Relaxed structures from a DFT study of these cases:
- the reaction butanal → C4H7O* + H* (as an enolate) on hydroxylated monoclinic ZrO2(-111), with 4.5 bridging OH per nm²
- the reaction butanal → butanal* (bound by its C and its O) on hydroxylated monoclinic ZrO2(-111), with 4.5 bridging OH per nm²
- the reaction O-H* + butanal → O-(butanal·H)* on hydroxylated monoclinic ZrO2(-111), with 4.5 bridging OH per nm²
- the reaction butanal → C4H8O* (in which its C bonds to the surface's O) on hydroxylated monoclinic ZrO2(-111), with 4.5 bridging OH per nm²
- butanal adsorbed on hydroxylated monoclinic ZrO2(-111), with 4.5 bridging OH per nm²

They can include metastable forms and reference structures, such as a clean host or a free molecule. Learned potentials proposed many of the starting structures, and made any amorphous part.

A slab (C4H20O79Zr36), relaxed in r2SCAN+rVV10 with the first 45 atoms held:
139
Lattice="11.9703 0 0 -4.9808 11.1149 0 0 0 30" pbc="T T F"
H 0.136 2.003 6.001
H 6.455 5.707 6.001
H 0.808 9.414 6
H 7.439 2.71 6.131
H 1.79 6.416 6.131
H -3.862 10.115 6.135
O -0.314 2.757 6.399
O 6.005 6.461 6.4
O 0.357 10.167 6.4
O 7.946 3.331 6.665
O 2.297 7.037 6.664
O -3.355 10.739 6.665
O 10.665 0.424 7.316
O 5.014 4.129 7.315
O -0.636 7.834 7.316
O 4.15 0.677 7.63
O 8.146 0.699 7.563
Zr 9.684 2.355 7.648
O -1.501 4.382 7.631
O 2.496 4.404 7.561
Zr 4.033 6.059 7.648
O -3.154 8.109 7.562
O 4.819 8.087 7.63
Zr -1.617 9.764 7.648
Zr 3.741 2.632 8.046
Zr -1.91 6.337 8.046
Zr 4.411 10.042 8.046
Zr 6.226 0.108 8.101
Zr 0.575 3.813 8.1
Zr 6.894 7.518 8.101
O 1.75 2.014 8.175
O 8.07 5.719 8.178
O 2.42 9.424 8.178
Zr 0.501 0.4 8.405
Zr 6.821 4.106 8.405
Zr 1.17 7.811 8.405
O 5.89 2.14 8.743
O 0.24 5.845 8.743
O 6.559 9.55 8.743
O -0.659 2.231 9.026
O 5.661 5.936 9.027
O 0.01 9.641 9.027
O 8.57 3.07 9.241
O 2.919 6.775 9.241
O -2.731 10.48 9.24
O 3.791 2.999 9.994
O -1.849 6.725 9.989
O 4.466 10.425 9.981
O 6.678 0.199 10.31
O 1.036 3.894 10.325
O 7.355 7.596 10.311
O 0.247 0.32 10.542
O 6.56 4.017 10.546
O 0.91 7.721 10.543
Zr 5.556 2.028 10.847
Zr 6.234 9.438 10.842
Zr -0.093 5.738 10.853
O 4.242 0.461 11.041
O -1.403 4.172 11.016
O 4.923 7.872 11.028
Zr -0.283 2.338 11.171
Zr 6.04 6.039 11.17
Zr 0.399 9.742 11.151
Zr 8.618 3.56 11.258
Zr 2.973 7.253 11.254
Zr -2.685 10.954 11.28
O 9.737 1.736 11.406
O 4.084 5.421 11.405
O -1.547 9.141 11.438
Zr 8.427 0.166 11.575
Zr 2.772 3.857 11.596
Zr -2.875 7.571 11.585
O 1.772 1.857 11.911
O 8.104 5.583 11.882
O 2.471 9.278 11.856
O 7.298 1.996 12.111
O 1.651 5.698 12.115
O -3.997 9.401 12.08
O 5.225 10.343 12.419
O 4.54 2.882 12.456
O -1.109 6.594 12.453
O -0.238 2.818 13.203
O 6.074 6.462 13.192
O 0.508 10.265 13.159
O 8.978 3.658 13.392
O 3.353 7.364 13.39
O -2.359 11.066 13.498
O 8.106 0.045 13.676
O 2.433 3.751 13.699
O -3.207 7.455 13.693
Zr 7.833 5.479 14.024
Zr 2.232 9.178 14.003
Zr 1.497 1.777 14.052
O 0.932 7.6 14.222
Zr 7.783 2.089 14.322
O 6.585 3.876 14.314
Zr 2.1 5.792 14.327
O 0.273 0.163 14.412
Zr 4.587 3.266 14.396
Zr -1.056 7.009 14.394
Zr -3.581 9.435 14.38
Zr 5.258 10.662 14.367
O 6.402 8.835 14.621
O -1.453 9.015 14.742
Zr -0.576 10.97 14.721
O 5.847 1.483 14.848
O 9.83 1.527 14.785
Zr -1.362 3.554 14.794
O 4.173 5.209 14.817
Zr 4.965 7.249 14.776
O 0.188 5.226 14.884
O -2.325 5.469 15.092
O 3.976 9.189 15.145
O 3.305 1.763 15.155
O 1.114 9.939 15.726
O 0.38 2.621 15.783
O 6.737 6.333 15.762
O 8.671 3.15 16.037
O 2.971 6.855 16.023
H 0.88 3.303 16.245
H 7.253 7.009 16.222
H 1.605 10.513 16.322
H 8.215 3.905 16.427
H 2.52 7.613 16.411
O -3.507 9.41 16.437
H 2.978 0.607 16.799
H -1.883 7.226 16.822
H -0.4 8.23 16.838
O -1.641 10.822 16.785
C -2.67 9.895 17.378
C -1.168 7.76 17.462
H 0.01 5.983 17.852
H -3.215 10.557 18.07
C -1.939 8.845 18.206
C -0.524 6.755 18.409
H -2.707 8.367 18.825
H -1.268 9.372 18.892
H -1.273 6.264 19.034
H 0.193 7.246 19.071

A slab (C4H20O79Zr36), relaxed in r2SCAN+rVV10 with the first 45 atoms held:
139
Lattice="11.9703 0 0 -4.9808 11.1149 0 0 0 30" pbc="T T F"
H 0.136 2.003 6.001
H 6.455 5.707 6.001
H 0.808 9.414 6
H 7.439 2.71 6.131
H 1.79 6.416 6.131
H -3.862 10.115 6.135
O -0.314 2.757 6.399
O 6.005 6.461 6.4
O 0.357 10.167 6.4
O 7.946 3.331 6.665
O 2.297 7.037 6.664
O -3.355 10.739 6.665
O 10.665 0.424 7.316
O 5.014 4.129 7.315
O -0.636 7.834 7.316
O 4.15 0.677 7.63
O 8.146 0.699 7.563
Zr 9.684 2.355 7.648
O -1.501 4.382 7.631
O 2.496 4.404 7.561
Zr 4.033 6.059 7.648
O -3.154 8.109 7.562
O 4.819 8.087 7.63
Zr -1.617 9.764 7.648
Zr 3.741 2.632 8.046
Zr -1.91 6.337 8.046
Zr 4.411 10.042 8.046
Zr 6.226 0.108 8.101
Zr 0.575 3.813 8.1
Zr 6.894 7.518 8.101
O 1.75 2.014 8.175
O 8.07 5.719 8.178
O 2.42 9.424 8.178
Zr 0.501 0.4 8.405
Zr 6.821 4.106 8.405
Zr 1.17 7.811 8.405
O 5.89 2.14 8.743
O 0.24 5.845 8.743
O 6.559 9.55 8.743
O -0.659 2.231 9.026
O 5.661 5.936 9.027
O 0.01 9.641 9.027
O 8.57 3.07 9.241
O 2.919 6.775 9.241
O -2.731 10.48 9.24
O 3.803 3.019 9.986
O -1.858 6.719 9.983
O 4.461 10.405 9.995
O 6.688 0.186 10.327
O 1.03 3.889 10.307
O 7.348 7.61 10.314
O 0.24 0.311 10.545
O 6.563 4.018 10.544
O 0.916 7.731 10.541
Zr -0.091 5.736 10.843
Zr 6.227 9.438 10.848
Zr 5.562 2.031 10.85
O 4.249 0.468 11.016
O -1.399 4.169 11.034
O 4.914 7.869 11.049
Zr -0.281 2.333 11.168
Zr 6.048 6.04 11.159
Zr 0.387 9.746 11.171
Zr 8.622 3.551 11.256
Zr 2.966 7.244 11.278
Zr -2.682 10.972 11.257
O 9.733 1.717 11.402
O 4.103 5.432 11.438
O -1.565 9.15 11.404
Zr 8.425 0.152 11.596
Zr 2.772 3.864 11.572
Zr -2.872 7.579 11.582
O 1.784 1.878 11.879
O 8.113 5.579 11.867
O 2.448 9.257 11.917
O 7.303 1.994 12.114
O 1.651 5.695 12.067
O -4.001 9.409 12.117
O 4.544 2.89 12.443
O -1.094 6.651 12.423
O 5.216 10.298 12.454
O -0.245 2.746 13.19
O 6.132 6.544 13.181
O 0.433 10.222 13.2
O 9.003 3.661 13.39
O -2.322 11.078 13.395
O 3.297 7.328 13.506
O 8.083 0.044 13.697
O 2.452 3.751 13.674
O -3.201 7.457 13.684
Zr 1.512 1.779 14.026
Zr 7.873 5.476 14.015
Zr 2.169 9.179 14.048
O 6.586 3.891 14.226
O 0.27 0.171 14.326
Zr 7.757 2.086 14.323
Zr -3.518 9.501 14.327
Zr 4.597 3.294 14.381
Zr 2.07 5.716 14.37
Zr -1.064 6.959 14.38
O 0.949 7.571 14.436
Zr 5.259 10.673 14.394
O 0.071 5.128 14.579
O 9.825 1.502 14.811
Zr -1.355 3.547 14.774
O 4.197 5.272 14.841
Zr 5.064 7.259 14.757
O -1.468 8.945 14.778
Zr -0.692 10.97 14.789
O 5.838 1.517 14.873
O 6.515 8.89 14.856
O 3.327 1.78 15.105
O 3.977 9.169 15.137
O -2.348 5.486 15.151
O 6.759 6.243 15.749
O 0.423 2.648 15.757
O 1.057 10.048 15.776
O 8.632 3.147 16.021
O -2.618 10.561 16.042
H 0.944 3.325 16.212
H 1.552 10.755 16.204
H 7.271 6.819 16.325
H 1.91 0.202 16.435
H 8.184 3.906 16.411
O 2.05 5.6 16.414
O 3.815 7.12 16.734
H 3.385 7.982 16.839
H -0.019 6.472 16.957
C 2.951 6.05 17.319
H -0.808 7.979 17.516
H 1.573 8.384 17.468
H 3.693 5.285 17.583
C -0.144 7.157 17.799
C 1.215 7.696 18.242
H -0.627 6.592 18.601
C 2.267 6.623 18.554
H 1.798 5.785 19.079
H 1.075 8.314 19.134
H 3.04 7.022 19.218

A slab (C4H20O79Zr36), relaxed in r2SCAN+rVV10 with the first 45 atoms held:
139
Lattice="11.9703 0 0 -4.9808 11.1149 0 0 0 30" pbc="T T F"
H 0.136 2.003 6.001
H 6.455 5.707 6.001
H 0.808 9.414 6
H 7.439 2.71 6.131
H 1.79 6.416 6.131
H -3.862 10.115 6.135
O -0.314 2.757 6.399
O 6.005 6.461 6.4
O 0.357 10.167 6.4
O 7.946 3.331 6.665
O 2.297 7.037 6.664
O -3.355 10.739 6.665
O 10.665 0.424 7.316
O 5.014 4.129 7.315
O -0.636 7.834 7.316
O 4.15 0.677 7.63
O 8.146 0.699 7.563
Zr 9.684 2.355 7.648
O -1.501 4.382 7.631
O 2.496 4.404 7.561
Zr 4.033 6.059 7.648
O -3.154 8.109 7.562
O 4.819 8.087 7.63
Zr -1.617 9.764 7.648
Zr 3.741 2.632 8.046
Zr -1.91 6.337 8.046
Zr 4.411 10.042 8.046
Zr 6.226 0.108 8.101
Zr 0.575 3.813 8.1
Zr 6.894 7.518 8.101
O 1.75 2.014 8.175
O 8.07 5.719 8.178
O 2.42 9.424 8.178
Zr 0.501 0.4 8.405
Zr 6.821 4.106 8.405
Zr 1.17 7.811 8.405
O 5.89 2.14 8.743
O 0.24 5.845 8.743
O 6.559 9.55 8.743
O -0.659 2.231 9.026
O 5.661 5.936 9.027
O 0.01 9.641 9.027
O 8.57 3.07 9.241
O 2.919 6.775 9.241
O -2.731 10.48 9.24
O 3.798 3.009 9.99
O -1.851 6.72 9.986
O 4.464 10.426 9.992
O 6.692 0.197 10.326
O 1.037 3.899 10.315
O 7.35 7.609 10.32
O 0.242 0.318 10.545
O 6.561 4.016 10.546
O 0.912 7.725 10.547
Zr 5.566 2.027 10.845
Zr -0.087 5.735 10.843
Zr 6.218 9.45 10.863
O 4.248 0.464 11.01
O -1.406 4.171 11.005
O 4.912 7.872 11.016
Zr -0.282 2.339 11.164
Zr 6.037 6.046 11.165
Zr 0.391 9.753 11.171
Zr 8.62 3.559 11.256
Zr 2.967 7.259 11.262
Zr -2.68 10.965 11.258
O 9.743 1.733 11.422
O 4.089 5.427 11.414
O -1.556 9.136 11.419
Zr 8.444 0.152 11.609
Zr 2.776 3.862 11.585
Zr -2.877 7.571 11.577
O 1.779 1.873 11.883
O 8.094 5.585 11.874
O 2.446 9.283 11.893
O 7.308 1.994 12.124
O 1.649 5.695 12.113
O -3.994 9.408 12.106
O 4.543 2.879 12.444
O -1.11 6.583 12.441
O 5.206 10.293 12.462
O -0.21 2.86 13.183
O 6.088 6.519 13.191
O 0.437 10.242 13.198
O 8.982 3.688 13.391
O 3.337 7.353 13.395
O -2.303 11.074 13.393
O 8.087 0.042 13.723
O 2.444 3.749 13.693
O -3.204 7.459 13.679
Zr 1.523 1.774 14.014
Zr 7.837 5.495 14.016
Zr 2.193 9.185 14.026
O 0.265 0.182 14.235
Zr 7.761 2.092 14.315
O 6.588 3.884 14.278
Zr 2.117 5.786 14.327
O 0.934 7.584 14.269
Zr -3.552 9.494 14.313
Zr 4.598 3.255 14.382
Zr -1.054 6.972 14.377
Zr 5.262 10.676 14.459
O 9.831 1.561 14.728
Zr -1.353 3.567 14.749
O 4.186 5.213 14.799
Zr 4.968 7.244 14.78
O -1.473 8.925 14.806
O 6.513 8.864 14.801
Zr -0.689 10.946 14.786
O 5.839 1.49 14.878
O 0.191 5.191 14.873
O 3.315 1.76 15.122
O -2.332 5.479 15.118
O 3.982 9.144 15.117
O 0.364 2.558 15.787
O 6.711 6.274 15.769
O 1.054 9.974 15.771
O 2.992 6.828 16.039
O -2.674 10.551 16.031
O 8.666 3.13 16.054
H 0.879 3.246 16.225
H 1.564 10.64 16.244
H 7.22 6.93 16.257
H 1.852 0.206 16.391
H 8.209 3.887 16.441
H 2.539 7.587 16.423
O 5.785 10.889 16.741
H 10.061 1.606 17.179
C 10.679 0.743 17.479
H -4.13 10.395 18.353
H 0.059 1.695 18.712
H 5.659 9.205 18.682
C 11.381 0.81 18.787
C 7.178 10.676 19.177
H 10.633 1.087 19.543
C 6.274 9.501 19.533
H 6.863 8.635 19.837
H -4.15 10.919 20.027
H 5.607 9.755 20.362

A slab (C4H20O79Zr36), relaxed in r2SCAN+rVV10 with the first 45 atoms held:
139
Lattice="11.9703 0 0 -4.9808 11.1149 0 0 0 30" pbc="T T F"
H 0.136 2.003 6.001
H 6.455 5.707 6.001
H 0.808 9.414 6
H 7.439 2.71 6.131
H 1.79 6.416 6.131
H -3.862 10.115 6.135
O -0.314 2.757 6.399
O 6.005 6.461 6.4
O 0.357 10.167 6.4
O 7.946 3.331 6.665
O 2.297 7.037 6.664
O -3.355 10.739 6.665
O 10.665 0.424 7.316
O 5.014 4.129 7.315
O -0.636 7.834 7.316
O 4.15 0.677 7.63
O 8.146 0.699 7.563
Zr 9.684 2.355 7.648
O -1.501 4.382 7.631
O 2.496 4.404 7.561
Zr 4.033 6.059 7.648
O -3.154 8.109 7.562
O 4.819 8.087 7.63
Zr -1.617 9.764 7.648
Zr 3.741 2.632 8.046
Zr -1.91 6.337 8.046
Zr 4.411 10.042 8.046
Zr 6.226 0.108 8.101
Zr 0.575 3.813 8.1
Zr 6.894 7.518 8.101
O 1.75 2.014 8.175
O 8.07 5.719 8.178
O 2.42 9.424 8.178
Zr 0.501 0.4 8.405
Zr 6.821 4.106 8.405
Zr 1.17 7.811 8.405
O 5.89 2.14 8.743
O 0.24 5.845 8.743
O 6.559 9.55 8.743
O -0.659 2.231 9.026
O 5.661 5.936 9.027
O 0.01 9.641 9.027
O 8.57 3.07 9.241
O 2.919 6.775 9.241
O -2.731 10.48 9.24
O 3.789 2.994 9.99
O -1.85 6.716 9.985
O 4.47 10.424 9.984
O 6.675 0.2 10.321
O 1.035 3.892 10.322
O 7.354 7.605 10.313
O 0.249 0.315 10.545
O 6.557 4.016 10.541
O 0.907 7.724 10.547
Zr 5.559 2.034 10.846
Zr -0.087 5.736 10.85
Zr 6.227 9.441 10.838
O -1.401 4.169 11.016
O 4.92 7.874 11.02
O 4.247 0.46 11.062
Zr -0.282 2.336 11.174
Zr 6.034 6.039 11.168
Zr 0.394 9.747 11.19
Zr 8.621 3.557 11.257
Zr 2.967 7.261 11.255
Zr -2.674 10.958 11.278
O 9.741 1.731 11.409
O 4.084 5.428 11.403
O -1.564 9.135 11.435
Zr 8.424 0.164 11.577
Zr 2.772 3.865 11.588
Zr -2.876 7.558 11.565
O 1.78 1.852 11.91
O 8.095 5.573 11.873
O 2.469 9.285 11.855
O 7.303 2 12.111
O 1.647 5.704 12.106
O -4.002 9.407 12.109
O 4.544 2.904 12.435
O -1.116 6.591 12.442
O 5.229 10.322 12.428
O -0.238 2.817 13.203
O 6.08 6.495 13.191
O 0.458 10.172 13.215
O 8.991 3.662 13.395
O 3.34 7.361 13.388
O -2.338 11.044 13.516
O 8.103 0.046 13.667
O 2.423 3.768 13.676
O -3.221 7.441 13.656
Zr 1.515 1.778 14.046
Zr 7.834 5.474 14.018
Zr 2.213 9.175 14.007
O 0.916 7.576 14.241
Zr 7.78 2.083 14.323
O 6.591 3.877 14.283
Zr 2.09 5.791 14.326
Zr -3.565 9.436 14.286
O 0.271 0.16 14.396
Zr 4.586 3.278 14.375
Zr -1.073 6.995 14.385
Zr 5.258 10.662 14.371
O 5.842 1.502 14.838
O 9.829 1.515 14.795
Zr -1.356 3.554 14.794
O 4.169 5.221 14.806
Zr 4.96 7.244 14.778
O 6.459 8.851 14.75
O 0.169 5.202 14.872
O -1.586 8.935 14.908
Zr -0.58 11.017 14.869
O 3.303 1.807 15.087
O -2.337 5.487 15.114
O 3.997 9.175 15.124
O 1.181 9.95 15.706
O 0.372 2.581 15.783
O 6.711 6.278 15.762
O 8.671 3.151 16.031
O 2.976 6.856 16.022
H 0.889 3.198 16.311
H 7.224 6.908 16.279
H 8.217 3.906 16.424
H 2.522 7.613 16.408
O -3.433 10.059 16.498
H 1.565 10.318 16.505
H -3.933 10.877 16.637
O -1.255 10.867 16.8
H -1.928 9.04 17.403
C -2.196 10.105 17.368
H 0.909 1.014 18.15
H 2.574 1.566 18.173
C 1.851 0.946 18.711
C -2.618 10.624 18.734
H -3.369 9.951 19.162
H -1.731 10.566 19.372
C 1.616 1.492 20.113
H 1.226 2.511 20.085
H 0.9 0.877 20.662
H 2.547 1.506 20.684

A slab (C4H20O79Zr36), relaxed in r2SCAN+rVV10 with the first 45 atoms held:
139
Lattice="11.9703 0 0 -4.9808 11.1149 0 0 0 30" pbc="T T F"
H 0.136 2.003 6.001
H 6.455 5.707 6.001
H 0.808 9.414 6
H 7.439 2.71 6.131
H 1.79 6.416 6.131
H -3.862 10.115 6.135
O -0.314 2.757 6.399
O 6.005 6.461 6.4
O 0.357 10.167 6.4
O 7.946 3.331 6.665
O 2.297 7.037 6.664
O -3.355 10.739 6.665
O 10.665 0.424 7.316
O 5.014 4.129 7.315
O -0.636 7.834 7.316
O 4.15 0.677 7.63
O 8.146 0.699 7.563
Zr 9.684 2.355 7.648
O -1.501 4.382 7.631
O 2.496 4.404 7.561
Zr 4.033 6.059 7.648
O -3.154 8.109 7.562
O 4.819 8.087 7.63
Zr -1.617 9.764 7.648
Zr 3.741 2.632 8.046
Zr -1.91 6.337 8.046
Zr 4.411 10.042 8.046
Zr 6.226 0.108 8.101
Zr 0.575 3.813 8.1
Zr 6.894 7.518 8.101
O 1.75 2.014 8.175
O 8.07 5.719 8.178
O 2.42 9.424 8.178
Zr 0.501 0.4 8.405
Zr 6.821 4.106 8.405
Zr 1.17 7.811 8.405
O 5.89 2.14 8.743
O 0.24 5.845 8.743
O 6.559 9.55 8.743
O -0.659 2.231 9.026
O 5.661 5.936 9.027
O 0.01 9.641 9.027
O 8.57 3.07 9.241
O 2.919 6.775 9.241
O -2.731 10.48 9.24
O 3.798 3.009 9.989
O -1.851 6.721 9.986
O 4.464 10.427 9.993
O 6.692 0.197 10.326
O 1.037 3.899 10.315
O 7.35 7.609 10.32
O 0.242 0.318 10.545
O 6.561 4.016 10.546
O 0.913 7.726 10.546
Zr 5.567 2.027 10.845
Zr -0.087 5.735 10.843
Zr 6.217 9.451 10.864
O 4.248 0.464 11.01
O -1.405 4.171 11.004
O 4.911 7.872 11.015
Zr -0.282 2.339 11.163
Zr 6.037 6.046 11.164
Zr 0.391 9.753 11.169
Zr 8.619 3.559 11.256
Zr 2.967 7.259 11.262
Zr -2.68 10.965 11.258
O 9.744 1.733 11.422
O 4.089 5.427 11.415
O -1.555 9.136 11.419
Zr 8.445 0.152 11.61
Zr 2.775 3.862 11.585
Zr -2.878 7.571 11.577
O 1.779 1.873 11.883
O 8.095 5.585 11.874
O 2.446 9.284 11.893
O 7.308 1.994 12.123
O 1.649 5.695 12.112
O -3.994 9.409 12.106
O 4.542 2.879 12.443
O -1.11 6.583 12.441
O 5.206 10.294 12.464
O -0.209 2.861 13.183
O 6.088 6.521 13.191
O 0.437 10.245 13.198
O 8.984 3.688 13.391
O 3.337 7.352 13.394
O -2.304 11.073 13.393
O 8.088 0.044 13.724
O 2.445 3.75 13.693
O -3.203 7.46 13.679
Zr 1.524 1.773 14.014
Zr 7.839 5.495 14.015
Zr 2.194 9.185 14.026
O 0.264 0.183 14.239
Zr 7.761 2.094 14.317
O 6.589 3.885 14.273
Zr 2.119 5.786 14.327
O 0.934 7.585 14.268
Zr -3.552 9.494 14.313
Zr 4.599 3.256 14.381
Zr -1.054 6.973 14.377
Zr 5.261 10.676 14.463
O 9.834 1.563 14.73
Zr -1.351 3.568 14.746
O 4.188 5.213 14.799
Zr 4.969 7.244 14.779
O -1.472 8.926 14.808
O 6.512 8.864 14.801
Zr -0.687 10.945 14.784
O 5.841 1.492 14.879
O 0.192 5.192 14.872
O 3.316 1.759 15.121
O -2.331 5.479 15.117
O 3.981 9.143 15.114
O 0.367 2.558 15.787
O 6.712 6.273 15.768
O 1.055 9.974 15.771
O 2.99 6.826 16.039
O -2.676 10.553 16.03
O 8.659 3.13 16.053
H 0.883 3.247 16.224
H 1.565 10.639 16.246
H 7.221 6.928 16.259
H 1.848 0.21 16.384
H 8.199 3.885 16.44
H 2.536 7.585 16.422
O 5.771 10.882 16.756
H 10.102 1.626 17.166
C 10.708 0.758 17.471
H -4.025 10.467 18.325
H 0.113 1.724 18.684
C 11.439 0.835 18.761
C -4.719 10.709 19.135
H 6.567 9.859 19.205
H 10.704 1.105 19.533
H 1.725 0.606 20.377
C -3.961 10.889 20.442
H -3.394 9.992 20.694
H -4.642 11.096 21.271

A slab (C4H20O79Zr36), relaxed in r2SCAN+rVV10 with the first 45 atoms held:
139
Lattice="11.9703 0 0 -4.9808 11.1149 0 0 0 30" pbc="T T F"
H 0.136 2.003 6.001
H 6.455 5.707 6.001
H 0.808 9.414 6
H 7.439 2.71 6.131
H 1.79 6.416 6.131
H -3.862 10.115 6.135
O -0.314 2.757 6.399
O 6.005 6.461 6.4
O 0.357 10.167 6.4
O 7.946 3.331 6.665
O 2.297 7.037 6.664
O -3.355 10.739 6.665
O 10.665 0.424 7.316
O 5.014 4.129 7.315
O -0.636 7.834 7.316
O 4.15 0.677 7.63
O 8.146 0.699 7.563
Zr 9.684 2.355 7.648
O -1.501 4.382 7.631
O 2.496 4.404 7.561
Zr 4.033 6.059 7.648
O -3.154 8.109 7.562
O 4.819 8.087 7.63
Zr -1.617 9.764 7.648
Zr 3.741 2.632 8.046
Zr -1.91 6.337 8.046
Zr 4.411 10.042 8.046
Zr 6.226 0.108 8.101
Zr 0.575 3.813 8.1
Zr 6.894 7.518 8.101
O 1.75 2.014 8.175
O 8.07 5.719 8.178
O 2.42 9.424 8.178
Zr 0.501 0.4 8.405
Zr 6.821 4.106 8.405
Zr 1.17 7.811 8.405
O 5.89 2.14 8.743
O 0.24 5.845 8.743
O 6.559 9.55 8.743
O -0.659 2.231 9.026
O 5.661 5.936 9.027
O 0.01 9.641 9.027
O 8.57 3.07 9.241
O 2.919 6.775 9.241
O -2.731 10.48 9.24
O 3.797 3.013 9.993
O -1.852 6.714 9.989
O 4.465 10.424 9.987
O 6.682 0.199 10.32
O 1.041 3.904 10.322
O 7.354 7.603 10.312
O 0.24 0.314 10.546
O 6.562 4.021 10.545
O 0.912 7.721 10.547
Zr -0.084 5.734 10.847
Zr 6.228 9.438 10.843
Zr 5.556 2.035 10.852
O 4.245 0.464 11.019
O -1.402 4.17 11.011
O 4.911 7.874 11.012
Zr -0.28 2.341 11.168
Zr 6.039 6.044 11.164
Zr 0.385 9.75 11.164
Zr 8.621 3.557 11.26
Zr 2.967 7.258 11.266
Zr -2.685 10.963 11.262
O 9.741 1.726 11.418
O 4.092 5.433 11.419
O -1.561 9.134 11.411
Zr 8.422 0.162 11.583
Zr 2.78 3.865 11.599
Zr -2.876 7.568 11.582
O 1.779 1.873 11.885
O 8.104 5.578 11.879
O 2.441 9.286 11.882
O 7.3 2.001 12.113
O 1.653 5.698 12.135
O -4.004 9.397 12.107
O -1.098 6.6 12.441
O 5.203 10.288 12.438
O 4.547 2.886 12.463
O -0.232 2.83 13.185
O 6.123 6.567 13.176
O 0.438 10.229 13.196
O 8.993 3.667 13.395
O 3.324 7.378 13.405
O -2.316 11.043 13.388
O 8.087 0.056 13.684
O 2.446 3.747 13.699
O -3.2 7.458 13.688
Zr 1.517 1.771 14.022
Zr 7.849 5.484 14.016
Zr 2.189 9.193 14.021
O 0.264 0.17 14.25
Zr 7.76 2.093 14.325
O 6.584 3.893 14.271
O 0.958 7.577 14.347
Zr -3.533 9.489 14.323
Zr 4.581 3.265 14.414
Zr 2.128 5.769 14.363
Zr -1.045 6.958 14.382
Zr 5.264 10.682 14.373
O 4.22 5.265 14.709
Zr 4.988 7.276 14.75
O 9.832 1.516 14.799
Zr -1.341 3.541 14.786
O 0.174 5.188 14.838
O -1.461 8.919 14.81
Zr -0.687 10.936 14.783
O 5.852 1.499 14.89
O 6.512 8.903 14.87
O 3.328 1.716 15.079
O -2.332 5.474 15.125
O 3.99 9.192 15.11
O 0.388 2.565 15.745
O 6.705 6.276 15.774
O 1.07 9.998 15.773
O 8.661 3.149 16.035
O -2.668 10.54 16.036
O 3.111 6.881 16.079
H 0.964 3.218 16.174
H 7.222 6.941 16.242
H 1.57 10.696 16.211
H 1.855 0.185 16.414
H 8.227 3.925 16.409
H 2.693 7.677 16.427
O 2.565 4.139 16.584
H 5.532 4.238 16.715
H 4.681 2.836 17.413
C 5.171 3.787 17.648
C 2.853 4.826 17.552
H 2.105 5.509 17.989
H 7.074 2.853 18.106
C 4.155 4.736 18.264
H 4.547 5.758 18.346
C 6.364 3.545 18.561
H 6.893 4.48 18.765
H 3.915 4.446 19.298
H 6.047 3.127 19.519
